Relaxed crystal structures

Ba3Ni6V2O8(AsO4)4 (P1), relaxed in r2SCAN+U:
{"group": "P1", "cell": {"a": 4.981, "b": 8.28, "c": 13.18, "alpha": 76.86, "beta": 79.1, "gamma": 72.5}, "sites": [["Ba", "1a", 0, 0, 0], ["Ba", "1a", 0.335, 0.0028, 0.3338], ["Ba", "1a", 0.6677, 0.0025, 0.6681], ["Ni", "1a", 0.1126, 0.5033, 0.2781], ["Ni", "1a", 0.2296, 0.4915, 0.0569], ["Ni", "1a", 0.4452, 0.5051, 0.6119], ["Ni", "1a", 0.5628, 0.4894, 0.3912], ["Ni", "1a", 0.7736, 0.5074, 0.9441], ["Ni", "1a", 0.8911, 0.4927, 0.724], ["V", "1a", 0.1015, 0.2769, 0.526], ["V", "1a", 0.7688, 0.2771, 0.1917], ["As", "1a", 0.2344, 0.7227, 0.809], ["As", "1a", 0.4316, 0.2784, 0.859], ["As", "1a", 0.5711, 0.7199, 0.1436], ["As", "1a", 0.9051, 0.7201, 0.4762], ["O", "1a", 0.0355, 0.6525, 0.5945], ["O", "1a", 0.0703, 0.3435, 0.1874], ["O", "1a", 0.1398, 0.9367, 0.7846], ["O", "1a", 0.16, 0.6515, 0.3768], ["O", "1a", 0.1763, 0.3463, 0.9585], ["O", "1a", 0.1967, 0.0629, 0.5496], ["O", "1a", 0.2762, 0.6521, 0.1475], ["O", "1a", 0.2995, 0.3454, 0.7411], ["O", "1a", 0.3646, 0.6559, 0.9273], ["O", "1a", 0.4022, 0.3436, 0.5227], ["O", "1a", 0.4755, 0.934, 0.1208], ["O", "1a", 0.4895, 0.6548, 0.7094], ["O", "1a", 0.5115, 0.3432, 0.2938], ["O", "1a", 0.5272, 0.0645, 0.883], ["O", "1a", 0.61, 0.6522, 0.4806], ["O", "1a", 0.6371, 0.3447, 0.0717], ["O", "1a", 0.7032, 0.6508, 0.2615], ["O", "1a", 0.727, 0.3462, 0.8543], ["O", "1a", 0.8102, 0.9344, 0.452], ["O", "1a", 0.8251, 0.653, 0.0433], ["O", "1a", 0.8434, 0.3438, 0.6277], ["O", "1a", 0.8635, 0.0631, 0.2153], ["O", "1a", 0.9388, 0.6552, 0.8135], ["O", "1a", 0.9704, 0.3432, 0.4059]]}

NiFeAs4O8 (P-4b2), relaxed in r2SCAN+U:
{"group": "P-4b2", "cell": {"a": 8.396, "c": 5.627}, "sites": [["Ni", "2c", 0, 0.5, 0], ["Fe", "2d", 0, 0.5, 0.5], ["As", "8i", 0.1867, 0.1722, 0.2478], ["O", "8i", 0.1093, 0.639, 0.2462], ["O", "4g", 0.6809, 0.1809, 0], ["O", "4h", 0.6857, 0.1857, 0.5]]}

Mg6NiFeO8 (Immm), relaxed in r2SCAN+U:
{"group": "Immm", "cell": {"a": 5.969, "b": 5.948, "c": 8.468}, "sites": [["Fe", "2a", 0, 0, 0], ["Ni", "2b", 0.5, 0, 0], ["Mg", "2d", 0, 0.5, 0], ["Mg", "2c", 0.5, 0.5, 0], ["Mg", "8k", 0.25, 0.25, 0.25], ["O", "8n", 0.2523, 0.2533, 0], ["O", "4i", 0, 0, 0.2561], ["O", "4j", 0.5, 0, 0.2519]]}

Mg6NiFeO8 (P4/mmm), relaxed in r2SCAN+U:
{"group": "P4/mmm", "cell": {"a": 5.988, "c": 4.189}, "sites": [["Fe", "1a", 0, 0, 0], ["Ni", "1c", 0.5, 0.5, 0], ["Mg", "2f", 0, 0.5, 0], ["Mg", "4k", 0.2533, 0.2533, 0.5], ["O", "4j", 0.2539, 0.2539, 0], ["O", "1b", 0, 0, 0.5], ["O", "1d", 0.5, 0.5, 0.5], ["O", "2e", 0, 0.5, 0.5]]}

Mg6NiFeO8 (I4/mmm), relaxed in r2SCAN+U:
{"group": "I4/mmm", "cell": {"a": 5.988, "c": 8.378}, "sites": [["Fe", "2a", 0, 0, 0], ["Ni", "2b", 0, 0, 0.5], ["Mg", "4c", 0, 0.5, 0], ["Mg", "8f", 0.25, 0.25, 0.25], ["O", "8h", 0.2547, 0.2547, 0], ["O", "4e", 0, 0, 0.2464], ["O", "4d", 0, 0.5, 0.25]]}

Mg6NiFeO8 (I4/mmm), relaxed in r2SCANh:
{"group": "I4/mmm", "cell": {"a": 5.965, "c": 8.345}, "sites": [["Fe", "2a", 0, 0, 0], ["Ni", "2b", 0, 0, 0.5], ["Mg", "4c", 0, 0.5, 0], ["Mg", "8f", 0.25, 0.25, 0.25], ["O", "8h", 0.2546, 0.2546, 0], ["O", "4e", 0, 0, 0.246], ["O", "4d", 0, 0.5, 0.25]]}

Ni7FeO8 (I4/mmm), relaxed in r2SCAN+U:
{"group": "I4/mmm", "cell": {"a": 5.963, "c": 8.354}, "sites": [["Fe", "2a", 0, 0, 0], ["Ni", "2b", 0, 0, 0.5], ["Ni", "4c", 0, 0.5, 0], ["Ni", "8f", 0.25, 0.25, 0.25], ["O", "8h", 0.2555, 0.2555, 0], ["O", "4e", 0, 0, 0.2479], ["O", "4d", 0, 0.5, 0.25]]}

Mg4NiMn2FeO8 (I4/mmm), relaxed in r2SCAN+U:
{"group": "I4/mmm", "cell": {"a": 6.091, "c": 8.51}, "sites": [["Fe", "2a", 0, 0, 0], ["Ni", "2b", 0, 0, 0.5], ["Mn", "4c", 0, 0.5, 0], ["Mg", "8f", 0.25, 0.25, 0.25], ["O", "8h", 0.2561, 0.2561, 0], ["O", "4e", 0, 0, 0.2448], ["O", "4d", 0, 0.5, 0.25]]}

Li3NiFeSc3O8 (C222), relaxed in r2SCAN+U:
{"group": "C222", "cell": {"a": 5.952, "b": 8.885, "c": 5.968}, "sites": [["Fe", "2a", 0, 0, 0], ["Ni", "2b", 0, 0.5, 0], ["Sc", "2c", 0.5, 0, 0.5], ["Li", "2d", 0, 0, 0.5], ["Sc", "4k", 0.25, 0.25, 0.7546], ["Li", "4k", 0.25, 0.25, 0.2508], ["O", "4g", 0, 0.2559, 0], ["O", "4h", 0, 0.2635, 0.5], ["O", "8l", 0.2515, 0.9883, 0.2503]]}

Li3NiFeSc3O8 (C2), relaxed in r2SCAN+U:
{"group": "C2", "cell": {"a": 5.961, "b": 8.904, "c": 5.959, "beta": 91.18}, "sites": [["Fe", "2a", 0, 0, 0], ["Ni", "2a", 0, 0.4928, 0], ["Sc", "2b", 0, 0.4953, 0.5], ["Li", "2b", 0, -0.0176, 0.5], ["Sc", "4c", 0.2474, 0.2401, 0.7546], ["Li", "4c", 0.2539, 0.2545, 0.2506], ["O", "2a", 0, 0.2489, 0], ["O", "2a", 0, 0.7361, 0], ["O", "2b", 0, 0.2595, 0.5], ["O", "2b", 0, 0.7316, 0.5], ["O", "4c", 0.2493, 0.9793, 0.2437], ["O", "4c", 0.2548, 0.0034, 0.745]]}

Li4NiFeSc4O10 (C2/c), relaxed in r2SCAN+U:
{"group": "I2/a", "cell": {"a": 9.379, "b": 8.892, "c": 9.472, "beta": 90.75}, "sites": [["Fe", "4e", 0.25, 0.8812, 0], ["Ni", "4e", 0.25, 0.3748, 0], ["Sc", "8f", 0.6506, 0.8831, 0.195], ["Sc", "8f", 0.0534, 0.8709, 0.4009], ["Li", "8f", 0.6521, 0.3593, 0.2015], ["Li", "8f", 0.0462, 0.3753, 0.3996], ["O", "4e", 0.25, 0.1286, 0], ["O", "4e", 0.25, 0.6213, 0], ["O", "8f", 0.6469, 0.1151, 0.2049], ["O", "8f", 0.6516, 0.6406, 0.1967], ["O", "8f", 0.0516, 0.1127, 0.3997], ["O", "8f", 0.0516, 0.6366, 0.4017]]}

Li2Ni3FeSc2O8 (C2), relaxed in r2SCAN+U:
{"group": "C2", "cell": {"a": 5.955, "b": 8.588, "c": 5.953, "beta": 90.59}, "sites": [["Fe", "2a", 0, 0.003, 0], ["Ni", "2a", 0, 0.4976, 0], ["Ni", "2b", 0, 0.4983, 0.5], ["Ni", "2b", 0, -0.0033, 0.5], ["Sc", "4c", 0.2497, 0.2454, 0.7494], ["Li", "4c", 0.2514, 0.2525, 0.2514], ["O", "2a", 0, 0.2545, 0], ["O", "2a", 0, 0.7422, 0], ["O", "2b", 0, 0.2464, 0.5], ["O", "2b", 0, 0.7494, 0.5], ["O", "4c", 0.2457, 0.9926, 0.2477], ["O", "4c", 0.2564, 0.0013, 0.7421]]}

Li3NiFeSc3O8 (P2), relaxed in r2SCAN+U:
{"group": "P2", "cell": {"a": 5.956, "b": 8.855, "c": 5.971, "beta": 90.28}, "sites": [["Fe", "1a", 0, 0.003, 0], ["Fe", "1c", 0.5, 0.9961, 0], ["Ni", "1d", 0.5, 0.0026, 0.5], ["Ni", "1b", 0, 0.0017, 0.5], ["Li", "1a", 0, 0.4997, 0], ["Li", "1d", 0.5, 0.5018, 0.5], ["Sc", "1c", 0.5, 0.5022, 0], ["Sc", "1b", 0, 0.5028, 0.5], ["Sc", "2e", 0.2527, 0.2474, 0.7469], ["Li", "2e", 0.2502, 0.2353, 0.2507], ["Sc", "2e", 0.2523, 0.7585, 0.2526], ["Li", "2e", 0.2488, 0.7644, 0.7479], ["O", "2e", 0.2465, 0.9973, 0.2646], ["O", "2e", 0.2599, 0.0074, 0.7487], ["O", "2e", 0.2487, 0.5219, 0.2499], ["O", "2e", 0.2491, 0.4832, 0.7501], ["O", "1a", 0, 0.2344, 0], ["O", "1a", 0, 0.7714, 0], ["O", "1d", 0.5, 0.2409, 0.5], ["O", "1d", 0.5, 0.764, 0.5], ["O", "1c", 0.5, 0.2609, 0], ["O", "1c", 0.5, 0.7442, 0], ["O", "1b", 0, 0.2572, 0.5], ["O", "1b", 0, 0.7465, 0.5]]}
